Relaxed structures: amorphous In81W13Zn6 oxide

A learned potential made each cell by melting and quenching, and DFT then relaxed it at 0 K.

A cell of the glass, with its volume free (In30O62W5Zn2), relaxed in r2SCAN+rVV10:
99
Lattice="10.9851 0 0 0 10.9851 0 0 0 10.9851" pbc="T T T"
In 6.468 5.856 0.012
O 3.403 2.171 0.111
O 5.942 2.765 0.165
O 7.01 8.987 0.267
In 8.921 9.788 0.267
O 4.34 5.119 0.59
O 0.285 2.661 0.666
In 3.717 9.09 0.655
O 2.436 10.847 0.977
O 8.217 0.116 1.723
O 7.53 6.799 1.677
O 10.202 5.901 1.841
O 9.84 8.478 1.804
In 0.738 9.731 1.752
O 8.828 3.007 1.861
O 1.998 5.189 1.883
In 3.792 1.156 1.995
In 6.751 2.836 2.115
In 0.228 3.993 2.326
W 3.82 4.79 2.341
O 4.876 9.357 2.318
O 2.193 8.503 2.508
O 5.714 1.147 2.63
O 5.757 4.632 2.662
W 8.908 7.12 2.711
O 3.381 3.118 2.838
In 6.684 10.282 2.95
In 9.275 1.392 3.094
O 10.733 10.781 3.218
In 1.484 6.817 3.387
O 3.735 6.163 3.512
O 2.97 0.183 3.632
O 7.962 8.549 3.722
O 0.045 2.487 3.814
O 8.527 5.885 4.102
In 3.641 9.269 4.091
O 7.543 2.993 4.155
O 0.607 5.146 4.206
O 10.52 7.696 4.231
In 1.238 0.812 4.374
O 8.173 0.274 4.522
In 6.616 4.81 4.696
In 9.692 9.681 4.792
O 5.537 9.72 4.938
O 2.521 7.695 5.163
O 4.642 4.342 5.317
Zn 0.954 3.615 5.407
In 10.148 6.109 5.577
In 7.065 1.737 5.707
O 5.938 6.579 5.723
In 6.878 8.375 5.707
O 5.022 1.411 5.81
O 0.418 10.438 5.784
In 3.62 6.064 5.933
O 1.904 1.97 5.976
Zn 1.538 8.806 6.431
In 3.781 2.881 6.466
O 8.62 9.086 6.471
O 2.962 10.165 6.47
O 10.649 4.372 6.637
O 2.349 4.491 6.706
O 6.969 4.019 6.773
In 4.9 10.623 6.905
O 8.9 1.891 7.085
O 8.671 6.228 7.092
O 6.902 0.371 7.392
In 1.3 0.516 7.439
In 8.846 4.036 7.579
O 0.294 8.005 7.623
In 6.139 5.822 7.74
O 5.886 8.892 7.732
O 4.118 6.513 7.914
In 9.133 7.981 8.135
O 10.187 10.74 8.214
W 8.558 0.487 8.278
In 1.088 4.184 8.425
O 4.588 2.132 8.491
O 1.09 2.145 8.73
O 7.941 9.784 9.143
O 1.965 10.571 9.136
O 10.036 4.085 9.244
O 7.127 7.099 9.162
O 3.133 4.214 9.437
O 5.752 4.597 9.405
In 0.789 8.919 9.497
W 6.164 8.812 9.631
O 1.022 5.866 9.666
O 8.447 1.405 9.811
In 3.141 6.32 9.789
O 4.839 9.983 9.944
W 4.567 3.152 9.959
O 9.875 7.977 10.086
In 1.472 1.18 10.54
O 5.013 7.462 10.522
In 10.145 5.954 10.601
O 2.272 8.022 10.667
In 9.303 2.991 10.854
O 8.303 4.934 10.87
O 10.887 10.439 10.97

A cell of the glass, with its volume free (In30O62W5Zn2), relaxed in r2SCAN+rVV10:
99
Lattice="10.9811 0 0 0 10.9811 0 0 0 10.9811" pbc="T T T"
O 5.136 3.261 0.015
O 6.083 5.514 0.057
In 2.336 6.687 0.119
O 1.354 0.595 0.159
O 9.214 6.64 0.278
In 7.189 7.2 0.692
In 1.573 3.499 0.864
O 3.221 8.465 0.907
O 7.677 3.096 1.201
O 10.617 4.304 1.156
O 8.077 10.947 1.326
O 10.074 1.657 1.446
W 6.187 4.114 1.394
O 0.696 7.236 1.37
O 6.248 8.964 1.42
O 10.61 9.874 1.387
O 2.86 5.003 1.462
W 0.457 0.448 1.839
In 4.518 10.116 1.934
Zn 10.274 6.171 2.056
O 1.569 2.131 2.331
O 6.966 5.527 2.275
O 8.479 8.084 2.306
O 2.23 10.504 2.331
In 1.889 8.452 2.646
W 7.719 9.753 2.572
O 4.448 1.061 2.809
In 9.474 3.294 2.797
O 5.197 3.62 2.837
In 3.226 4.623 3.537
O 9.428 5.275 3.467
O 6.351 10.449 3.56
O 0.284 0.348 3.673
O 3.976 8.977 3.67
In 2.623 1.054 3.83
O 8.16 1.964 3.807
O 2.945 6.806 3.784
O 6.29 7.519 3.829
In 6.116 1.615 3.867
O 8.884 10.039 4.004
O 0.521 8.203 4.144
O 1.127 4.844 4.218
In 7.832 6.102 4.43
W 4.669 7.528 4.527
O 10.72 2.641 4.587
O 2.755 2.959 4.877
O 4.691 5.597 4.918
In 9.533 0.872 5.053
In 1.385 6.747 5.346
In 9.817 8.61 5.293
O 3.117 0.242 5.671
W 0.833 3.664 5.67
O 7.589 4.503 5.695
O 5.538 2.178 5.793
O 8.055 7.602 5.919
O 4.763 8.226 6.164
In 5.663 4.317 6.342
O 10.279 10.339 6.366
O 1.952 5.108 6.549
O 10.634 7.047 6.457
O 10.466 4.255 6.664
In 3.536 1.989 6.78
O 8.614 1.547 6.921
O 1.424 2.509 7.099
O 2.282 7.867 7.089
In 2.931 9.898 7.157
In 8.633 3.671 7.469
In 6.569 1.246 7.564
O 4.056 3.828 7.749
O 7.06 10.127 7.743
O 5.859 6.067 7.754
In 4.18 7.245 8.023
In 7.812 7.216 7.997
In 9.096 10.391 8.043
O 6.667 3.32 8.166
In 0.448 7.477 8.249
O 4.584 0.952 8.28
In 2.167 4.498 8.508
O 1.798 10.9 8.547
O 8.629 5.426 8.64
O 4.082 9.137 8.816
O 9.57 8.409 8.862
In 0.566 1.465 9.199
In 5.4 4.605 9.291
O 9.731 2.896 9.479
O 0.746 5.742 9.527
O 3.524 5.898 9.513
In 5.967 9.881 9.602
O 9.929 0.181 9.733
O 6.821 8.003 9.727
O 6.868 0.903 9.839
O 1.842 3.002 9.881
O 1.255 8.375 9.958
Zn 4.94 1.557 10.155
In 9.88 4.901 10.2
In 2.602 9.993 10.324
In 8.621 1.487 10.782
In 10.334 8.419 10.936
O 4.479 10.826 10.929

A cell of the glass, with its volume free (In30O62W5Zn2), relaxed in r2SCAN+rVV10:
99
Lattice="10.853 0 0 0 10.853 0 0 0 10.853" pbc="T T T"
O 0.654 5.71 0.102
O 6.037 4.706 0.22
O 8.739 10.057 0.41
In 7.45 6.253 0.565
O 3.354 4.587 0.753
In 8.884 1.164 0.994
O 9.267 7.217 1.029
O 7.081 2.206 1.203
In 2.623 2.688 1.191
In 5.473 0.785 1.335
O 3.374 7.688 1.343
O 0.232 0.685 1.436
In 10.071 4.92 1.545
Zn 2.183 6.098 1.491
In 2.072 9.397 1.501
W 5.107 8.456 1.929
O 6.451 9.717 1.898
O 3.982 10.116 1.881
O 5.943 6.711 1.984
In 9.322 9.017 2.138
O 9.67 2.777 2.229
In 5.02 4.699 2.159
O 4.302 2.24 2.419
O 0.476 8.611 2.399
O 8.187 5.275 2.541
O 0.748 5.591 2.825
O 1.406 2.763 2.896
O 9.378 0.152 3.136
In 7.788 3.244 3.122
W 0.256 1.315 3.188
O 3.449 5.336 3.361
O 5.127 8.274 3.717
O 1.457 0.138 3.817
O 5.931 3.951 3.848
O 9.188 7.972 4.019
O 6.924 1.516 4.051
In 0.444 7.311 4.086
O 2.512 7.872 4.114
In 1.784 4.446 4.344
In 4.866 1.941 4.391
In 7.9 6.381 4.398
O 10.334 1.912 4.762
In 4.195 6.738 4.848
In 8.411 0.537 4.996
O 8.407 4.328 5.076
O 4.449 10.811 5.139
In 2.524 9.591 5.178
O 2.197 2.737 5.519
O 0.334 5.473 5.53
O 6.139 6.165 5.644
O 7.077 9.734 5.602
In 6.599 4.035 6.062
O 3.026 5.478 6.062
O 0.739 8.189 6.057
O 5.013 2.841 6.238
O 4.182 8.561 6.332
O 9.796 10.735 6.401
In 0.811 1.513 6.512
O 8.615 6.883 6.506
W 5.513 9.887 6.451
In 9.651 8.653 6.696
In 9.598 4.691 6.771
O 1.897 10.662 6.769
O 8.167 1.864 6.868
In 3.312 3.595 7.039
In 1.52 6.46 7.163
O 5.584 0.491 7.515
O 10.548 2.958 7.665
In 6.931 6.666 7.771
O 7.59 4.547 7.896
O 6.083 8.746 7.965
W 9.129 1.024 8.145
O 3.082 1.795 8.216
O 10.677 5.734 8.284
O 8.223 10.397 8.444
In 1.433 9.545 8.469
O 0.057 0.6 8.592
O 5.054 6.155 8.565
O 2.349 7.668 8.631
O 10.423 8.591 8.63
O 2.516 4.591 8.656
O 3.74 10.152 8.926
W 4.425 0.992 9.138
In 4.304 8.05 9.076
O 5.357 2.82 9.15
In 0.584 4.148 9.418
O 7.896 7.329 9.567
O 8.747 1.899 9.732
In 4.333 4.655 9.759
In 7.303 3.464 9.87
In 10.075 7.038 9.919
In 7.192 9.374 9.99
O 5.981 0.316 10.149
Zn 0.882 0.86 10.38
O 1.514 9.962 10.492
O 8.891 4.7 10.602
O 1.009 2.689 10.743
O 3.678 1.341 10.812
O 5.529 8.305 10.774

A cell of the glass, with its volume free (In30O60W4Zn3), relaxed in r2SCAN+rVV10:
97
Lattice="10.8304 0 0 0 10.8304 0 0 0 10.8304" pbc="T T T"
In 1.723 5.077 0.118
O 3.611 4.125 0.35
W 5.185 5.973 0.347
O 7.371 9.897 0.278
O 6.241 4.532 0.517
W 0.83 8.632 0.504
In 9.233 3.39 0.592
O 9.391 5.522 0.569
O 6.446 7.299 0.576
In 6.399 1.031 0.938
O 10.781 10.252 1.112
O 2.53 1.324 1.258
O 2.261 9.23 1.506
O 4.898 10.329 1.59
O 4.09 6.399 1.675
O 0.257 7.431 1.759
O 10.613 2.209 1.933
In 6.656 9.062 2.081
O 5.256 2.214 2.275
O 1.606 4.733 2.266
In 8.676 6.376 2.262
In 3.319 3.135 2.355
O 8.089 3.225 2.39
Zn 6.196 3.951 2.475
In 1.201 0.402 2.647
O 7.295 0.291 2.832
O 8.501 8.339 2.761
Zn 3.722 9.192 2.964
In 9.007 1.412 3.053
O 7.004 5.617 3.311
In 1.309 6.527 3.39
O 5.392 8.294 3.436
In 0.406 3.609 3.67
O 4.481 4.347 3.67
O 9.885 5.374 3.737
O 1.927 2.207 3.809
In 4.872 6.388 3.909
O 10.336 0.026 4.008
In 5.761 1.179 4.048
O 2.968 7.492 4.121
O 2.417 10.271 4.112
In 8.163 4.153 4.524
In 9.375 9.037 4.471
O 9.697 2.62 4.719
O 0.252 7.828 4.789
O 6.779 2.747 4.997
O 1.199 5.33 5.247
O 5.627 10.243 5.204
O 4.349 1.843 5.363
In 2.562 1.036 5.561
In 2.011 8.686 5.625
O 8.211 10.512 5.655
In 5.124 3.713 5.896
O 5.347 5.822 5.894
In 10.092 6.159 5.911
O 8.596 7.829 6.033
In 9.936 0.913 6.062
O 8.354 5.094 6.372
O 3.065 3.927 6.452
W 6.666 10.161 6.65
O 0.959 1.621 6.823
In 6.956 6.634 6.797
O 10.825 9.855 6.887
O 2.827 10.057 6.919
W 1.947 5.099 7.11
O 2.42 6.968 7.171
O 0.297 4.339 7.334
O 5.994 8.569 7.284
O 6.089 0.718 7.54
O 8.81 1.821 7.55
In 9.554 8.581 7.907
O 5.544 3.548 8.022
O 10.45 6.716 7.979
In 1.405 0.045 8.247
O 8.031 9.897 8.433
In 10.369 2.8 8.463
In 7.118 2.32 8.715
O 2.451 4.733 8.835
O 7.635 7.05 8.757
In 3.124 7.916 8.95
O 8.639 3.838 9.331
O 2.69 1.427 9.362
In 4.032 3.056 9.366
In 9.16 5.822 9.357
O 10.764 0.96 9.532
O 4.552 6.352 9.534
In 6.568 8.69 9.558
O 4.58 9.184 9.678
O 1.915 9.522 9.805
O 5.387 1.555 10.062
O 10.171 8.681 10.085
O 0.374 3.583 10.357
O 1.713 7.083 10.423
In 9.198 10.637 10.351
O 8.169 1.643 10.727
In 3.683 10.803 10.715
Zn 1.192 1.844 10.81

A cell of the glass, with its volume free (In30O62W5Zn2), relaxed in r2SCAN+rVV10:
99
Lattice="10.9106 0 0 0 10.9106 0 0 0 10.9106" pbc="T T T"
O 8.5 1.796 0.071
O 1.577 5.165 0.093
O 5.855 4.852 0.343
In 0.409 3.473 0.643
O 9.716 4.801 0.594
O 8.533 7.398 0.554
In 7.769 3.692 0.672
In 1.687 7.177 0.685
In 3.731 4.598 0.763
In 5.386 9.715 0.82
In 6.523 6.796 0.938
O 9.72 10.11 1.25
O 3.476 6.472 1.649
In 0.722 0.043 1.662
O 6.405 0.292 1.817
O 10.708 1.916 1.859
In 8.466 0.811 2.022
O 2.182 3.291 2
O 3.433 9.765 1.988
O 7.552 5.447 2.191
In 9.548 6.177 2.238
O 5.779 8.165 2.243
O 0.419 7.299 2.298
O 7.449 2.685 2.545
O 4.753 3.608 2.69
In 5.806 1.527 3.313
O 3.716 1.202 3.357
Zn 6.589 4.339 3.4
O 10.375 4.624 3.433
In 4.305 7.28 3.39
O 8.109 9.563 3.406
W 3.051 3.347 3.606
O 1.361 10.691 3.595
W 3.231 10.285 3.705
In 10.58 2.649 3.935
O 9.381 0.988 4.005
O 2.699 5.035 4.075
Zn 1.031 7.458 4.084
O 8.961 6.938 4.21
O 2.723 8.424 4.192
O 4.833 9.909 4.546
O 1.676 2.468 4.576
W 8.732 8.713 4.763
O 10.608 8.906 4.787
O 5.048 6.157 4.924
O 4.155 3.079 5.199
O 7.173 4.113 5.162
O 6.542 1.054 5.255
In 9.944 5.319 5.372
O 0.745 6.45 5.686
O 2.78 10.863 5.721
O 7.238 7.988 5.792
In 0.761 10.256 5.933
In 8.729 1.109 5.971
O 9.966 3.286 5.958
In 3.602 5.188 6.111
In 6.785 5.939 6.144
O 8.726 9.886 6.254
In 6.064 2.756 6.371
In 2.607 1.94 6.507
In 4.996 10.545 6.559
O 10.732 0.917 6.849
O 8.703 5.652 7.04
O 2.331 3.894 7.14
O 5.441 4.552 7.243
O 4.599 1.541 7.368
O 3.095 6.747 7.414
In 1.045 7.268 7.546
O 7.936 2.156 7.642
In 7.479 8.732 7.751
O 1.052 9.274 7.77
In 9.331 3.767 7.936
O 5.959 7.066 7.992
O 4.14 9.084 7.987
O 6.561 10.511 8.005
O 2.238 0.989 8.395
O 0.171 5.7 8.577
W 4.337 7.406 8.849
In 0.18 0.964 8.942
In 1.864 4.427 9.036
O 8.898 8 8.953
In 5.892 4.46 9.214
In 2.482 9.916 9.292
In 7.442 0.923 9.412
O 0.021 3.029 9.363
O 9.444 10.579 9.37
In 4.093 1.603 9.472
O 8.011 4.605 9.494
O 4.019 5.633 9.478
O 5.981 2.43 9.784
In 9.457 6.174 9.826
O 2.635 7.894 9.85
O 3.08 3.172 10.277
O 4.191 10.675 10.33
O 5.288 7.889 10.388
O 1.165 0.028 10.619
O 10.808 8.162 10.604
W 9.236 9.177 10.595
O 7.436 9.683 10.7

A cell of the glass, with its volume free (In30O62W5Zn2), relaxed in r2SCAN+rVV10:
99
Lattice="10.9121 0 0 0 10.9121 0 0 0 10.9121" pbc="T T T"
O 3.991 5.288 0.119
O 6.924 6.038 0.185
O 7.373 0.707 0.304
O 4.662 0.037 0.519
O 0.496 1.863 0.761
O 1.329 6.146 0.825
O 5.857 8.485 0.833
In 9.295 1.429 1.037
O 3.087 8.204 1.004
O 2.634 3.424 1.135
O 10.036 10.335 1.069
O 6.107 3.386 1.204
W 10.562 5.651 1.354
In 5.976 1.377 1.745
O 9.26 6.829 1.932
In 7.163 7.175 1.884
O 2.716 0.882 2.149
O 10.651 4.056 2.101
In 4.354 4.437 2.081
In 4.163 9.623 2.129
W 1.486 2.122 2.237
In 2.175 7.312 2.629
O 8.205 2.05 2.735
O 6.039 5.615 2.9
O 5.556 10.846 3.124
O 0.242 1.108 3.318
O 0.392 6.435 3.269
In 7.118 3.799 3.422
O 3.301 5.738 3.386
O 5.07 2.957 3.503
O 2.267 9.272 3.54
O 1.97 3.354 3.592
O 7.646 8.085 3.68
O 4.75 8.31 3.831
O 8.554 5.156 4.045
In 9.435 7.15 4.194
In 9.353 1.635 4.465
In 6.425 9.526 4.473
In 5.046 6.353 4.558
In 1.009 5.003 4.684
In 1.063 10.535 4.731
O 7.974 0.004 5.028
In 3.607 3.048 5.02
O 10.551 3.298 5.105
Zn 3.213 8.508 5.172
O 10.418 8.91 5.156
O 2.372 1.313 5.385
O 7.647 2.808 5.44
O 2.035 6.886 5.59
O 4.582 4.777 5.836
In 8.97 4.429 5.978
O 10.309 6.1 5.961
O 10.56 0.656 6.112
O 5.257 10.307 6.128
In 6.609 1.129 6.28
O 2.035 4.116 6.33
O 4.589 7.342 6.396
O 7.231 5.649 6.475
O 7.644 8.349 6.552
O 2.236 9.609 6.572
In 9.09 10.001 6.628
O 4.866 2.207 6.656
In 0.812 2.429 6.711
In 0.5 7.788 6.732
In 3.527 0.557 6.96
In 3.048 5.927 7.204
In 5.656 4.087 7.471
In 4.647 8.878 7.721
O 7.824 0.406 7.8
O 9.969 3.48 7.761
W 7.346 6.981 7.753
O 10.441 9.153 8.033
Zn 0.842 10.604 8.127
O 1.92 1.274 8.175
O 1.203 6.546 8.381
O 8.897 6.567 8.461
O 3.766 4.481 8.562
O 6.021 5.9 8.604
O 7.05 3.243 8.675
In 8.771 1.946 8.798
In 10.637 5.161 8.818
O 4.45 10.633 8.763
O 6.335 8.339 8.864
O 3.611 7.509 9.022
O 10.171 0.428 9.416
O 1.323 3.951 9.652
O 3.802 2.301 10.003
O 1.502 9.909 9.955
O 8.391 9.232 10.105
In 3.007 0.379 10.186
W 3.015 3.888 10.17
In 1.906 7.786 10.19
In 5.183 6.948 10.341
W 10.082 9.665 10.316
In 6.382 10.053 10.314
O 8.973 2.925 10.591
In 7.311 4.133 10.567
O 10.78 8.004 10.577
O 9.787 5.326 10.683
